Relaxed structures: In0.25Al0.75P/Al0.625Ga0.375As0.75P0.25 on GaAs(001)

Each layer is strained to the substrate's lattice, and an alloy is one quasirandom cell.

A superlattice of the two layers (Al34As19Ga7In7P29), relaxed in r2SCAN:
96
Lattice="7.9917 0 0 0 7.9917 0 0 0 33.1178" pbc="T T T"
Al 4.038 0.004 0.699
In 7.947 0.006 0.662
Al 4.041 3.99 0.68
Al 7.94 3.991 0.662
P 1.99 3.995 1.885
P 2.089 0.003 1.99
P 5.995 3.986 2.084
P 5.902 0.011 2.169
Al 5.982 5.98 3.435
In 2.009 2.024 3.466
Al 5.98 2.012 3.477
In 2.009 5.97 3.459
P 4.093 2.008 4.91
P 7.895 2 4.89
P 4.112 5.983 4.87
P 7.876 5.993 4.851
Al 4.041 4.013 6.178
Al 7.941 4.013 6.177
Al 4.043 7.973 6.181
Al 7.945 7.974 6.179
P 2.006 4.095 7.4
P 1.999 7.893 7.425
P 5.98 3.997 7.538
P 5.995 -0.001 7.562
In 2.02 2.011 8.849
Al 2.016 5.979 8.838
Al 5.98 2.014 8.857
Al 5.982 5.978 8.854
P 7.986 5.895 10.123
P 7.886 2.097 10.216
P 4.01 5.993 10.206
P 4.111 1.998 10.299
Al 4.039 4.016 11.57
Al 7.947 4.018 11.572
Al 4.049 7.973 11.57
In 7.934 7.968 11.576
P 1.998 4.001 12.789
P 2.1 -0.001 12.864
P 5.99 4.019 12.978
P 5.886 7.976 13.074
In 2.018 2.015 14.348
Al 5.972 2.021 14.334
In 2.019 5.981 14.355
Al 5.972 5.976 14.367
P 7.882 1.996 15.742
P 4.106 2.012 15.791
P 4.099 5.983 15.806
P 7.89 5.999 15.756
Al 7.955 3.996 17.044
Al 4.074 0.004 17.089
Al 7.913 0.004 17.067
Al 4.031 3.995 17.094
As 1.989 0.005 18.403
As 1.983 3.992 18.438
P 6.002 0.004 18.481
As 6.009 3.993 18.502
Al 1.987 1.984 19.846
Al 6.004 1.953 19.848
Al 1.987 6.009 19.834
Ga 6.002 6.04 19.843
As 3.998 1.976 21.237
As 3.995 6.017 21.235
As 7.989 1.975 21.272
As 7.991 6.017 21.267
Ga 3.998 3.998 22.614
Al 4.034 0 22.674
Ga 7.989 3.999 22.655
Al 7.95 7.991 22.711
As 2.012 0 24.045
As 5.976 3.997 24.043
P 5.976 7.991 24.042
As 2.016 3.993 24.054
Ga 5.949 1.951 25.409
Ga 5.949 6.04 25.41
Al 2.043 1.981 25.458
Ga 2.043 6.004 25.454
P 4.01 1.972 26.792
As 7.979 1.978 26.802
P 4.01 6.016 26.79
As 7.979 6.01 26.803
Al 4.005 3.997 28.059
Al 4.033 7.988 28.148
Al 7.984 3.995 28.174
Al 7.952 7.989 28.233
As 2.041 3.996 29.518
As 5.952 3.991 29.509
P 5.969 7.987 29.546
As 2.021 7.99 29.571
Al 5.961 1.966 30.889
Ga 5.957 6.016 30.891
Al 2.035 2.015 30.959
Al 2.032 5.976 30.961
As 7.965 2.095 32.26
As 7.964 5.9 32.272
As 4.03 1.99 32.385
As 4.025 6 32.394
